Relaxed point defects in KSi (P-43n)

Each is one defect in a periodic cell, named by the atoms that it adds and removes. Nearby atoms may have rearranged, and its site needn't be the most stable one. Unless it was free, the lattice is the bulk crystal's, which may come from another functional.

One K vacancy (K31Si32, charge -1), relaxed in r2SCAN:
63
Lattice="12.6208 0 0 0 12.6208 0 0 0 12.6208" pbc="T T T"
K 3.948 1.778 0.499
Si 8.661 7.194 0.683
Si 3.978 5.45 0.784
Si 10.298 5.423 0.804
K 8.289 10.895 0.771
Si 0.703 0.825 0.885
Si 2.332 7.196 0.93
Si 11.655 11.693 0.876
K 0.804 4.25 1.711
K 11.762 8.326 1.668
K 7.081 4.535 1.958
K 5.5 8.15 2.038
K 10.415 2.07 2.057
K 2.041 10.526 2.146
Si 6.936 0.992 2.191
Si 5.395 11.756 2.242
Si 5.309 0.828 3.948
Si 7.167 11.895 3.871
K 4.159 4.208 4.138
K 8.403 8.451 4.122
K 1.757 0.865 4.193
K 10.874 11.811 4.24
K 10.493 5.532 4.426
K 2.05 7.176 4.525
Si 0.703 4.062 5.282
K 8.024 2.083 5.409
Si 11.615 2.369 5.385
Si 7.12 5.477 5.375
Si 5.435 7.198 5.403
Si 11.855 8.712 5.388
K 4.513 10.616 5.454
Si 0.967 10.382 5.618
Si 0.827 2.351 6.963
K 8.115 10.551 7.03
Si 11.745 4.03 7.12
Si 5.433 5.482 7.099
Si 7.155 7.173 7.088
K 4.431 2.062 7.19
Si 0.787 8.625 7.246
Si 11.732 10.347 7.157
K 10.56 7.12 8.034
K 1.998 5.399 8.101
K 10.821 0.859 8.315
K 8.392 4.215 8.373
K 4.159 8.44 8.37
Si 7.258 0.749 8.517
Si 5.42 11.795 8.554
K 1.752 12.098 8.592
Si 5.595 0.868 10.24
Si 7.169 11.653 10.2
K 5.339 4.464 10.529
K 7.134 8.072 10.479
K 10.499 10.454 10.502
K 12.039 4.01 10.777
K 0.817 8.4 10.798
Si 10.34 6.976 11.578
Si 11.698 0.742 11.749
K 8.374 1.784 11.717
Si 8.586 5.341 11.74
Si 2.296 5.628 11.71
K 4.233 10.846 11.73
Si 4.021 7.291 11.832
Si 0.812 11.709 11.858

One Si vacancy (K32Si31, charge -2), relaxed in r2SCAN:
63
Lattice="12.6208 0 0 0 12.6208 0 0 0 12.6208" pbc="T T T"
Si 0.866 0.801 0.83
K 4.229 1.799 0.823
Si 4.006 5.406 0.797
Si 8.605 7.266 0.8
K 8.392 10.835 0.811
Si 10.313 5.579 0.927
Si 2.327 7.108 0.949
Si 11.793 11.715 0.856
K 0.798 4.212 1.835
K 11.814 8.373 1.793
K 10.482 2.084 2.099
K 7.174 4.523 2.118
K 5.496 8.101 2.079
K 2.116 10.487 2.121
Si 7.088 0.9 2.266
Si 5.496 11.695 2.298
Si 5.402 0.796 3.974
Si 7.229 11.821 3.96
K 1.688 0.806 4.19
K 8.458 8.38 4.209
K 4.175 4.142 4.277
K 10.839 11.832 4.278
K 10.727 5.471 4.628
K 2.093 7.03 4.59
Si 11.525 2.39 5.398
Si 11.882 8.644 5.361
K 8.177 2.08 5.474
Si 7.143 5.49 5.462
Si 5.441 7.2 5.456
Si 0.968 10.316 5.543
K 4.53 10.583 5.495
Si 0.996 3.148 6.214
K 4.5 2.089 7.122
Si 11.737 10.276 7.115
K 8.106 10.587 7.111
Si 5.435 5.508 7.167
Si 7.153 7.195 7.158
Si 0.827 8.607 7.222
Si 11.663 3.891 7.377
K 10.55 7.106 8.074
K 1.949 5.484 8.175
K 11.009 0.819 8.269
K 1.821 11.869 8.35
K 8.476 4.19 8.36
K 4.181 8.423 8.401
Si 7.215 0.779 8.62
Si 5.377 11.822 8.636
Si 5.516 0.907 10.318
Si 7.106 11.689 10.303
K 2.037 2.164 10.499
K 5.479 4.534 10.533
K 7.121 8.106 10.542
K 10.509 10.54 10.468
K 11.728 4.238 10.827
K 0.798 8.368 10.837
K 8.417 1.792 11.731
Si 2.303 5.535 11.729
Si 10.272 7.143 11.692
Si 0.85 11.722 11.742
Si 11.771 0.802 11.766
Si 3.985 7.251 11.829
K 4.231 10.842 11.8
Si 8.606 5.419 11.859

One Si vacancy (K32Si31, charge -4), relaxed in r2SCAN:
63
Lattice="12.6208 0 0 0 12.6208 0 0 0 12.6208" pbc="T T T"
Si 4.122 5.495 0.614
Si 2.447 7.188 0.696
Si 8.674 7.372 0.729
Si 0.812 0.848 0.839
K 8.406 10.941 0.835
K 4.186 1.866 0.865
Si 10.307 5.615 0.924
Si 11.746 11.768 1.054
K 0.944 4.379 1.642
K 11.928 8.382 1.728
K 5.536 8.188 1.968
K 7.251 4.631 2.066
Si 7.097 0.996 2.349
K 10.563 2.169 2.256
K 2.108 10.742 2.273
Si 5.524 11.763 2.253
Si 7.245 11.802 3.928
Si 5.391 0.759 4.025
K 4.41 4.242 4.087
K 8.639 8.323 4.137
K 2.256 7.332 4.323
K 1.578 1.18 4.376
K 10.807 11.862 4.413
K 11.085 5.341 4.748
Si 11.886 8.645 5.327
Si 7.34 5.52 5.424
Si 5.627 7.226 5.383
K 8.087 2.096 5.533
K 4.513 10.575 5.491
Si 0.895 10.38 5.601
Si 11.417 2.211 5.857
Si 5.55 5.484 7.026
K 4.368 2.034 7.136
K 8.053 10.586 7.087
Si 7.271 7.178 7.158
Si 0.839 8.546 7.151
Si 11.686 10.175 7.177
Si 0.678 2.157 7.416
K 1.9 5.278 7.592
Si 11.552 3.746 7.679
K 10.598 7.004 8.092
K 4.147 8.277 8.285
K 8.396 4.146 8.41
K 1.691 11.762 8.478
K 10.637 0.623 8.582
Si 7.084 0.79 8.625
Si 5.306 11.765 8.672
Si 7.06 11.698 10.313
Si 5.422 0.862 10.354
K 5.483 4.497 10.366
K 1.956 2.066 10.485
K 7.165 8.141 10.463
K 0.845 8.292 10.65
K 10.466 10.408 10.611
K 11.787 4.159 10.912
Si 2.434 5.534 11.513
Si 10.35 7.11 11.649
Si 4.095 7.262 11.573
K 8.339 1.86 11.769
Si 8.619 5.472 11.819
K 4.137 10.762 11.8
Si 11.636 0.734 11.87
Si 0.709 11.648 11.861

One Si vacancy (K32Si31, charge -1, atomic moments summing to 0.3 μB), relaxed in r2SCAN:
63
Lattice="12.6208 0 0 0 12.6208 0 0 0 12.6208" pbc="T T T"
Si 0.862 0.828 0.836
K 4.237 1.793 0.823
Si 3.988 5.383 0.812
Si 8.614 7.251 0.8
K 8.382 10.831 0.808
Si 11.785 11.745 0.838
Si 10.322 5.564 0.919
Si 2.302 7.087 0.965
K 11.806 8.383 1.792
K 0.797 4.199 1.861
K 10.461 2.084 2.089
K 7.157 4.525 2.105
K 5.491 8.093 2.079
K 2.115 10.49 2.104
Si 7.086 0.901 2.267
Si 5.501 11.693 2.299
Si 5.402 0.793 3.976
Si 7.235 11.826 3.962
K 1.73 0.769 4.211
K 8.436 8.404 4.207
K 4.192 4.149 4.282
K 10.836 11.832 4.27
K 10.642 5.504 4.551
K 2.107 7.044 4.599
Si 11.514 2.427 5.394
Si 11.87 8.629 5.376
K 8.147 2.08 5.468
Si 7.152 5.487 5.468
Si 5.46 7.202 5.464
Si 0.96 10.297 5.545
K 4.536 10.576 5.487
Si 1.055 3.205 6.151
K 4.516 2.091 7.121
Si 11.729 10.279 7.117
K 8.102 10.578 7.112
Si 5.445 5.511 7.175
Si 7.169 7.193 7.165
Si 0.813 8.602 7.24
Si 11.679 3.865 7.274
K 10.545 7.097 8.085
K 2.007 5.501 8.175
K 10.955 0.806 8.293
K 8.43 4.173 8.369
K 4.206 8.44 8.411
K 1.839 11.852 8.355
Si 7.22 0.778 8.617
Si 5.382 11.826 8.625
Si 5.518 0.908 10.311
Si 7.102 11.688 10.301
K 2.092 2.157 10.524
K 5.478 4.534 10.547
K 10.506 10.534 10.488
K 7.115 8.097 10.551
K 11.742 4.243 10.83
K 0.808 8.376 10.852
K 8.391 1.786 11.748
Si 2.283 5.517 11.744
Si 10.281 7.132 11.692
Si 0.861 11.756 11.743
Si 11.777 0.836 11.757
K 4.242 10.842 11.802
Si 8.615 5.407 11.852
Si 3.969 7.227 11.854

One Si vacancy (K32Si31, charge -3, atomic moments summing to 0.4 μB), relaxed in r2SCAN:
63
Lattice="12.6208 0 0 0 12.6208 0 0 0 12.6208" pbc="T T T"
Si 4.133 5.512 0.654
Si 8.672 7.353 0.706
Si 0.808 0.842 0.834
Si 2.461 7.214 0.753
K 8.406 10.94 0.834
K 4.175 1.862 0.882
Si 10.309 5.601 0.905
Si 11.749 11.753 1.035
K 0.94 4.355 1.664
K 11.928 8.365 1.72
K 5.573 8.192 1.971
K 7.252 4.626 2.06
Si 7.064 0.972 2.349
K 10.545 2.149 2.251
K 2.114 10.713 2.256
Si 5.513 11.733 2.274
Si 7.252 11.787 3.933
Si 5.383 0.729 4.045
K 4.427 4.228 4.071
K 8.638 8.335 4.142
K 2.272 7.297 4.313
K 1.574 1.162 4.358
K 10.831 11.842 4.393
K 11.031 5.327 4.725
Si 11.923 8.611 5.313
Si 7.324 5.525 5.418
Si 5.605 7.219 5.378
K 8.071 2.085 5.527
K 4.524 10.562 5.508
Si 0.94 10.344 5.579
Si 11.388 2.205 5.838
Si 5.541 5.483 7.032
K 4.35 2.038 7.134
Si 7.249 7.195 7.144
Si 11.717 10.165 7.143
K 8.068 10.607 7.086
Si 0.861 8.532 7.154
Si 0.687 2.238 7.378
K 1.914 5.313 7.639
Si 11.53 3.73 7.671
K 10.58 7.032 8.083
K 4.157 8.294 8.305
K 8.38 4.154 8.407
K 1.689 11.777 8.461
K 10.649 0.614 8.569
Si 7.078 0.804 8.617
Si 5.308 11.781 8.67
Si 7.06 11.722 10.314
Si 5.417 0.877 10.352
K 5.465 4.521 10.394
K 1.963 2.076 10.504
K 7.161 8.16 10.463
K 10.467 10.405 10.601
K 0.854 8.307 10.666
K 11.796 4.166 10.908
Si 2.424 5.572 11.579
Si 10.355 7.106 11.633
Si 4.097 7.292 11.62
K 8.332 1.856 11.78
Si 8.62 5.469 11.802
K 4.142 10.786 11.805
Si 0.718 11.652 11.849
Si 11.634 0.728 11.861

One interstitial K atom (K33Si32, charge +1), relaxed in r2SCAN:
65
Lattice="12.6208 0 0 0 12.6208 0 0 0 12.6208" pbc="T T T"
Si 3.978 5.292 0.775
Si 8.612 7.238 0.768
K 4.173 1.673 0.865
K 8.433 10.851 0.863
Si 0.729 0.906 0.992
Si 10.254 5.509 0.991
Si 2.335 7.019 0.996
Si 11.879 11.604 0.976
K 0.794 4.237 1.903
K 11.796 8.286 1.905
K 7.119 4.512 2.072
K 5.472 8.012 2.069
K 10.433 1.992 2.263
K 2.174 10.524 2.262
Si 7.054 0.905 2.354
Si 5.562 11.623 2.359
Si 5.356 0.706 4.041
Si 7.259 11.832 4.046
K 4.246 4.095 4.164
K 8.342 8.444 4.155
K 1.748 0.782 4.349
K 10.868 11.741 4.346
K 10.571 5.447 4.529
K 2.029 7.087 4.528
Si 0.744 3.921 5.437
Si 7.25 5.52 5.436
Si 5.345 7.011 5.438
Si 11.852 8.612 5.437
K 8.033 2.075 5.543
K 4.586 10.457 5.543
Si 11.643 2.271 5.647
Si 0.966 10.25 5.655
Si 5.586 5.31 7.135
Si 7.018 7.229 7.128
K 4.523 1.937 7.154
Si 0.886 2.281 7.193
Si 11.724 10.248 7.2
K 8.091 10.596 7.159
Si 11.82 3.996 7.306
Si 0.775 8.519 7.305
K 2.44 5.28 7.819
K 10.164 7.246 7.826
K 4.14 8.374 8.447
K 10.802 0.753 8.472
K 8.446 4.155 8.453
K 1.811 11.778 8.473
Si 7.21 0.766 8.675
Si 5.399 11.765 8.676
K 12.614 6.256 9.526
Si 5.492 0.863 10.348
Si 7.115 11.673 10.351
K 2.09 2.106 10.584
K 5.494 4.445 10.571
K 7.089 8.081 10.565
K 10.502 10.427 10.578
K 11.622 3.815 11.235
K 0.957 8.712 11.239
Si 2.245 5.474 11.749
Si 10.345 7.051 11.741
Si 8.622 5.373 11.846
Si 3.964 7.155 11.848
Si 11.652 0.66 11.912
K 8.276 1.753 11.871
K 4.334 10.783 11.871
Si 0.966 11.867 11.911

One interstitial Si atom (K32Si33, charge +2), loosely relaxed in r2SCAN:
65
Lattice="12.6208 0 0 0 12.6208 0 0 0 12.6208" pbc="T T T"
K 3.914 2.072 0.785
K 8.711 10.538 0.787
Si 0.841 0.852 0.885
Si 3.981 5.43 0.85
Si 10.285 5.435 0.926
Si 2.339 7.177 0.926
Si 8.641 7.18 0.854
Si 11.784 11.758 0.883
K 0.793 4.334 1.805
K 11.83 8.283 1.806
Si 7.139 0.91 1.865
Si 5.495 11.71 1.867
K 7.083 4.549 2.039
K 5.538 8.055 2.04
K 10.639 2.114 2.171
K 1.986 10.494 2.171
Si 5.386 0.835 3.487
Si 7.251 11.789 3.486
K 1.706 0.859 4.232
K 4.125 4.268 4.216
K 8.492 8.349 4.215
K 10.911 11.753 4.232
K 10.549 5.479 4.542
K 2.07 7.139 4.543
K 8.053 2.048 5.418
Si 0.725 3.976 5.386
Si 7.146 5.445 5.438
Si 5.468 7.173 5.44
Si 11.892 8.638 5.389
K 4.576 10.575 5.414
Si 11.637 2.283 5.568
Si 0.983 10.328 5.569
Si 0.902 2.275 7.082
Si 11.717 10.34 7.083
Si 5.446 5.466 7.153
Si 7.169 7.148 7.154
K 4.479 2.099 7.304
Si 11.829 3.975 7.272
Si 0.786 8.637 7.275
K 8.146 10.512 7.308
K 2.047 5.475 8.088
K 10.57 7.136 8.089
K 10.86 0.808 8.448
K 8.458 4.274 8.417
K 4.158 8.341 8.417
K 1.76 11.806 8.448
Si 7.135 0.834 9.151
Si 5.486 11.78 9.15
Si 5.125 1.137 10.521
K 1.852 2.234 10.487
K 10.773 10.38 10.483
Si 7.495 11.474 10.518
K 5.472 4.593 10.583
K 7.147 8.016 10.583
K 11.821 4.327 10.844
K 0.799 8.289 10.843
K 8.769 2.111 11.74
Si 11.764 0.824 11.799
Si 8.607 5.429 11.828
Si 2.297 5.519 11.767
Si 10.325 7.096 11.768
Si 4.018 7.183 11.827
K 3.854 10.5 11.752
Si 0.864 11.787 11.801
Si 6.314 12.616 12.224

One interstitial Si atom (K32Si33, charge -2), relaxed in r2SCAN:
65
Lattice="12.6208 0 0 0 12.6208 0 0 0 12.6208" pbc="T T T"
Si 8.884 7.564 0.551
Si 1.066 0.901 0.699
Si 10.48 5.759 0.726
K 4.575 1.855 0.823
Si 3.965 5.533 0.821
Si 2.27 7.232 0.766
Si 11.845 11.968 0.786
K 8.205 11.418 0.992
K 0.989 4.308 1.61
K 11.822 8.571 1.75
K 7.179 5.303 1.933
K 10.91 2.369 2.044
Si 7.761 2.307 2.055
K 1.961 10.494 2.057
K 5.47 8.275 2.178
Si 5.033 11.537 2.591
Si 6.611 0.641 2.987
K 4.891 3.72 4.003
K 1.756 0.737 4.197
Si 6.856 11.255 4.197
K 10.533 11.853 4.159
K 10.456 5.237 4.323
K 2.068 6.927 4.341
K 8.474 8.308 4.312
Si 5.048 0.218 4.66
Si 0.723 3.861 5.273
Si 11.781 8.447 5.319
Si 0.703 10.273 5.326
K 8.09 2.019 5.428
Si 5.396 6.949 5.479
Si 11.692 2.152 5.585
Si 7.288 5.474 5.595
K 4.167 10.049 5.693
Si 11.594 10.169 7.004
Si 0.926 2.328 7.116
Si 11.793 3.972 7.14
Si 0.815 8.61 7.067
Si 5.493 5.259 7.183
K 7.955 10.458 7.211
K 4.435 2.033 7.305
Si 6.984 7.15 7.284
K 2.089 5.445 7.852
K 10.476 7.089 8.017
K 1.74 11.778 8.181
K 10.847 0.728 8.377
K 8.442 4.132 8.388
Si 7.239 0.736 8.599
K 4.16 8.226 8.587
Si 5.392 11.807 8.767
Si 5.614 0.997 10.345
Si 7.148 11.779 10.415
K 2.284 2.141 10.465
K 7.178 8.315 10.542
K 0.923 8.505 10.645
K 11.955 4.381 10.684
K 5.651 4.619 10.693
K 10.451 10.599 10.654
Si 2.476 5.676 11.547
Si 10.565 7.321 11.502
K 8.595 2.052 11.602
Si 8.827 5.671 11.638
Si 11.922 0.993 11.671
Si 0.887 11.802 11.653
Si 4.138 7.378 11.904
K 4.236 10.952 11.891

One interstitial Si atom (K32Si33, charge +1, atomic moments summing to 0.4 μB), relaxed in r2SCAN:
65
Lattice="12.6208 0 0 0 12.6208 0 0 0 12.6208" pbc="T T T"
K 3.936 2.029 0.78
Si 3.975 5.424 0.84
Si 8.648 7.187 0.842
K 8.685 10.58 0.78
Si 0.835 0.856 0.883
Si 10.307 5.458 0.917
Si 2.317 7.154 0.918
Si 11.788 11.755 0.882
K 0.793 4.312 1.813
K 11.83 8.3 1.812
Si 7.201 0.986 1.907
Si 5.428 11.631 1.906
K 7.098 4.542 2.027
K 5.523 8.068 2.026
K 10.616 2.122 2.155
K 2.009 10.488 2.157
Si 5.398 0.812 3.498
Si 7.232 11.806 3.498
K 1.732 0.852 4.23
K 4.144 4.233 4.216
K 8.472 8.383 4.215
K 10.888 11.762 4.229
K 10.54 5.47 4.543
K 2.078 7.145 4.544
K 8.026 2.015 5.38
Si 0.738 3.981 5.393
Si 7.147 5.443 5.437
Si 5.47 7.173 5.439
Si 11.878 8.633 5.394
K 4.604 10.605 5.381
Si 11.647 2.291 5.563
Si 0.972 10.32 5.563
Si 0.905 2.277 7.084
Si 11.715 10.34 7.084
Si 5.446 5.467 7.151
Si 7.173 7.148 7.151
K 4.52 2.062 7.315
Si 11.833 3.979 7.27
Si 0.782 8.634 7.272
K 8.103 10.555 7.316
K 2.059 5.472 8.101
K 10.559 7.138 8.1
K 10.834 0.814 8.444
K 8.434 4.231 8.399
K 4.183 8.387 8.401
K 1.788 11.799 8.444
Si 7.158 0.828 9.088
Si 5.46 11.783 9.09
Si 5.192 1.108 10.533
K 1.882 2.203 10.491
K 10.741 10.412 10.486
Si 7.43 11.502 10.528
K 5.476 4.558 10.583
K 7.144 8.054 10.585
K 11.814 4.306 10.849
K 0.808 8.306 10.849
K 8.685 2.075 11.75
Si 11.755 0.82 11.801
Si 8.633 5.432 11.819
Si 2.287 5.499 11.762
Si 10.336 7.115 11.762
Si 3.991 7.181 11.818
K 3.937 10.537 11.754
Si 0.871 11.792 11.802
Si 6.317 12.618 12.39

One interstitial Si atom (K32Si33, charge -1, atomic moments summing to 0.4 μB), relaxed in r2SCAN:
65
Lattice="12.6208 0 0 0 12.6208 0 0 0 12.6208" pbc="T T T"
Si 8.85 7.555 0.555
Si 1.034 0.891 0.732
Si 10.433 5.741 0.743
K 4.535 1.864 0.85
Si 3.952 5.526 0.807
Si 2.273 7.24 0.768
Si 11.806 11.963 0.811
K 8.282 11.11 0.923
K 0.962 4.327 1.59
K 11.826 8.528 1.729
K 7.11 5.356 1.955
Si 7.714 2.392 2.098
K 10.93 2.36 2.115
K 1.929 10.48 2.067
K 5.432 8.279 2.161
Si 5.051 11.545 2.567
Si 6.752 0.523 2.827
K 4.665 3.837 4.05
K 1.774 0.736 4.2
Si 6.919 11.261 4.179
K 10.611 11.811 4.195
K 10.492 5.269 4.347
K 8.495 8.287 4.304
K 2.059 6.955 4.356
Si 5.169 0.29 4.551
Si 0.748 3.858 5.265
Si 11.818 8.484 5.317
K 8.087 1.987 5.442
Si 5.41 6.986 5.444
Si 0.762 10.294 5.372
Si 7.254 5.443 5.542
Si 11.705 2.155 5.578
K 4.222 10.134 5.716
Si 11.628 10.182 7.025
Si 0.943 2.31 7.102
Si 11.824 3.968 7.14
Si 0.836 8.609 7.087
Si 5.475 5.295 7.154
Si 7.025 7.138 7.228
K 7.995 10.463 7.238
K 4.452 2.041 7.297
K 2.082 5.444 7.875
K 10.526 7.092 8.013
K 1.734 11.776 8.254
K 10.859 0.755 8.386
K 8.441 4.155 8.379
Si 7.248 0.753 8.625
K 4.171 8.219 8.574
Si 5.402 11.82 8.765
Si 5.6 1.004 10.353
Si 7.144 11.785 10.428
K 2.25 2.158 10.49
K 7.17 8.293 10.51
K 0.898 8.495 10.647
K 10.474 10.586 10.6
K 11.928 4.384 10.705
K 5.618 4.617 10.656
Si 2.454 5.686 11.547
Si 10.525 7.297 11.507
Si 11.887 1.01 11.709
K 8.569 2.032 11.656
Si 8.78 5.652 11.656
Si 0.84 11.808 11.675
Si 4.132 7.375 11.89
K 4.203 10.956 11.868

K in place of one Si atom (K33Si31, charge +1, atomic moments summing to 0.7 μB), relaxed in r2SCAN:
64
Lattice="12.6208 0 0 0 12.6208 0 0 0 12.6208" pbc="T T T"
Si 0.839 0.791 0.8
K 4.229 1.763 0.812
Si 8.675 7.219 0.786
K 8.374 10.857 0.829
Si 11.748 11.72 0.837
Si 3.985 5.385 0.878
Si 10.3 5.454 0.881
Si 2.257 7.063 0.942
K 0.721 4.117 1.581
K 11.788 8.332 1.745
K 7.153 4.502 2.003
K 5.628 8.104 1.973
K 2.086 10.569 1.993
K 10.47 2.015 2.098
Si 7.076 0.933 2.302
Si 5.517 11.694 2.353
Si 5.419 0.794 4.031
Si 7.273 11.858 3.993
K 4.465 4.126 4.137
K 2.633 7.865 4.15
K 8.441 8.476 4.243
K 10.883 11.773 4.246
K 1.805 0.774 4.251
K 10.242 5.417 4.397
K 0.933 5.381 5.349
Si 11.981 8.457 5.255
Si 11.797 2.519 5.406
Si 5.524 7.195 5.44
K 8.169 2.046 5.54
Si 7.154 5.438 5.516
Si 0.937 10.263 5.518
K 4.626 10.647 5.57
Si 0.924 2.508 7.046
Si 5.384 5.492 7.146
Si 0.914 8.462 7.121
Si 11.714 10.042 7.055
K 4.531 2.07 7.173
Si 7.148 7.146 7.204
K 8.069 10.523 7.175
Si 11.565 3.795 7.388
K 10.523 7.034 8.084
K 10.857 0.672 8.324
K 4.233 8.445 8.417
K 1.76 11.748 8.357
K 8.296 4.144 8.49
K 2.16 5.422 8.466
Si 7.208 0.733 8.616
Si 5.342 11.816 8.668
Si 5.533 0.917 10.33
Si 7.075 11.672 10.328
K 2.083 2.003 10.472
K 10.452 10.433 10.547
K 5.488 4.505 10.625
K 7.122 8.091 10.57
K 11.726 4.138 10.784
K 0.801 8.327 10.825
Si 11.728 0.795 11.747
Si 10.325 7.036 11.669
Si 0.798 11.702 11.722
K 8.393 1.774 11.766
Si 8.592 5.389 11.816
Si 2.325 5.464 11.769
K 4.231 10.839 11.813
Si 3.977 7.2 11.885

K in place of one Si atom (K33Si31, charge -1, atomic moments summing to 0.8 μB), relaxed in r2SCAN:
64
Lattice="12.6208 0 0 0 12.6208 0 0 0 12.6208" pbc="T T T"
Si 0.801 0.791 0.817
Si 4.106 5.521 0.756
Si 2.42 7.208 0.835
Si 8.699 7.268 0.753
K 8.39 10.913 0.827
K 4.166 1.833 0.879
Si 10.3 5.479 0.88
Si 11.736 11.698 0.952
K 0.85 4.234 1.583
K 11.875 8.302 1.737
K 5.636 8.189 1.942
K 7.192 4.552 2.003
K 2.098 10.642 2.131
K 10.54 2.043 2.226
Si 7.061 0.96 2.328
Si 5.505 11.721 2.303
Si 5.398 0.755 4.043
Si 7.254 11.816 3.954
K 4.509 4.166 4.068
K 2.56 7.584 4.17
K 8.54 8.453 4.226
K 1.684 1.012 4.339
K 10.873 11.789 4.358
K 10.305 5.34 4.453
Si 12.005 8.383 5.251
K 0.857 5.065 5.417
Si 5.582 7.264 5.429
Si 7.19 5.488 5.483
Si 0.952 10.196 5.508
K 4.546 10.635 5.535
K 8.11 2.032 5.552
Si 11.542 2.353 5.627
Si 11.727 9.979 7.041
Si 5.422 5.544 7.103
Si 0.926 8.397 7.114
K 8.029 10.572 7.141
K 4.402 2.087 7.158
Si 7.214 7.174 7.188
Si 0.801 2.376 7.306
Si 11.5 3.748 7.538
K 10.555 6.986 8.095
K 10.765 0.622 8.4
K 8.3 4.144 8.448
K 2.138 5.371 8.414
K 4.217 8.445 8.364
K 1.656 11.759 8.355
Si 7.127 0.779 8.626
Si 5.291 11.831 8.678
Si 7.047 11.693 10.318
Si 5.475 0.91 10.366
K 2.014 1.96 10.493
K 5.497 4.517 10.535
K 7.144 8.117 10.528
K 10.448 10.396 10.568
K 0.831 8.335 10.749
K 11.749 4.083 10.836
Si 2.39 5.548 11.712
Si 10.362 7.038 11.654
Si 4.051 7.277 11.687
Si 11.647 0.721 11.816
K 8.367 1.799 11.788
Si 8.604 5.426 11.798
K 4.154 10.826 11.802
Si 0.731 11.651 11.787

K in place of one Si atom (K33Si31, charge -3), loosely relaxed in r2SCAN:
64
Lattice="12.6208 0 0 0 12.6208 0 0 0 12.6208" pbc="T T T"
Si 4.176 5.58 0.657
Si 8.717 7.318 0.742
Si 0.803 0.777 0.823
Si 2.51 7.275 0.751
K 8.429 10.938 0.825
K 4.17 1.855 0.911
Si 10.28 5.492 0.892
Si 11.757 11.67 1.031
K 0.903 4.31 1.545
K 11.933 8.271 1.733
K 5.659 8.214 1.924
K 7.208 4.589 1.996
K 2.132 10.673 2.187
Si 7.091 0.96 2.345
K 10.596 2.065 2.276
Si 5.53 11.725 2.285
Si 7.279 11.775 3.932
Si 5.424 0.735 4.047
K 4.52 4.192 4.029
K 2.533 7.543 4.149
K 8.603 8.422 4.21
K 1.633 1.053 4.377
K 10.871 11.801 4.411
K 10.369 5.311 4.555
Si 12.01 8.398 5.248
K 0.859 4.921 5.438
Si 5.609 7.298 5.401
Si 7.2 5.507 5.458
Si 0.954 10.214 5.522
K 4.531 10.64 5.524
K 8.098 2.035 5.563
Si 11.478 2.264 5.76
K 4.337 2.082 7.126
Si 5.423 5.571 7.055
Si 0.928 8.386 7.097
Si 11.734 9.982 7.056
K 8.022 10.594 7.122
Si 7.24 7.18 7.174
Si 0.684 2.26 7.421
Si 11.446 3.792 7.624
K 10.58 6.975 8.099
K 4.192 8.428 8.292
K 8.293 4.157 8.427
K 2.056 5.332 8.371
K 1.602 11.75 8.382
K 10.656 0.645 8.511
Si 7.068 0.799 8.616
Si 5.259 11.817 8.689
Si 7.038 11.711 10.308
Si 5.438 0.904 10.373
K 5.498 4.52 10.448
K 1.98 1.933 10.51
K 7.174 8.139 10.484
K 10.456 10.354 10.583
K 0.845 8.325 10.686
K 11.736 4.046 10.854
Si 4.089 7.316 11.557
Si 2.429 5.591 11.651
Si 10.384 7.031 11.655
K 8.36 1.849 11.766
Si 8.595 5.459 11.789
K 4.139 10.805 11.8
Si 0.708 11.596 11.831
Si 11.617 0.653 11.864

K in place of one Si atom (K33Si31, charge -2, atomic moments summing to 0.4 μB), relaxed in r2SCAN:
64
Lattice="12.6208 0 0 0 12.6208 0 0 0 12.6208" pbc="T T T"
Si 4.122 5.539 0.738
Si 0.813 0.768 0.802
Si 2.44 7.224 0.817
Si 8.693 7.28 0.771
K 8.403 10.909 0.82
K 4.171 1.833 0.889
Si 10.288 5.483 0.893
Si 11.747 11.677 0.96
K 0.863 4.24 1.571
K 11.886 8.289 1.742
K 5.64 8.195 1.946
K 7.194 4.549 2.019
K 2.102 10.646 2.148
K 10.572 2.047 2.246
Si 7.082 0.95 2.326
Si 5.515 11.72 2.302
Si 7.277 11.795 3.94
Si 5.428 0.749 4.049
K 4.495 4.163 4.095
K 2.556 7.582 4.168
K 8.566 8.436 4.226
K 1.671 1.015 4.349
K 10.887 11.794 4.362
K 10.329 5.325 4.529
Si 12.012 8.392 5.243
K 0.844 5.044 5.417
Si 5.582 7.278 5.43
Si 7.184 5.497 5.483
Si 0.956 10.208 5.504
K 4.545 10.644 5.535
K 8.133 2.03 5.569
Si 11.544 2.345 5.645
Si 11.732 9.979 7.039
Si 5.419 5.563 7.104
Si 0.931 8.397 7.098
K 8.036 10.584 7.135
K 4.369 2.085 7.158
Si 7.223 7.185 7.186
Si 0.777 2.364 7.31
Si 11.467 3.772 7.584
K 10.565 6.984 8.095
K 10.763 0.642 8.401
K 8.306 4.151 8.448
K 2.075 5.366 8.391
K 4.2 8.436 8.351
K 1.646 11.762 8.352
Si 7.109 0.777 8.62
Si 5.277 11.822 8.683
Si 7.038 11.695 10.316
Si 5.464 0.91 10.364
K 1.992 1.96 10.478
K 5.49 4.52 10.509
K 7.15 8.124 10.52
K 10.445 10.39 10.55
K 0.818 8.318 10.733
K 11.734 4.077 10.828
Si 2.402 5.561 11.697
Si 10.351 7.042 11.666
Si 4.058 7.295 11.658
Si 11.646 0.693 11.818
K 8.386 1.815 11.753
Si 8.587 5.439 11.813
K 4.144 10.826 11.799
Si 0.723 11.62 11.779
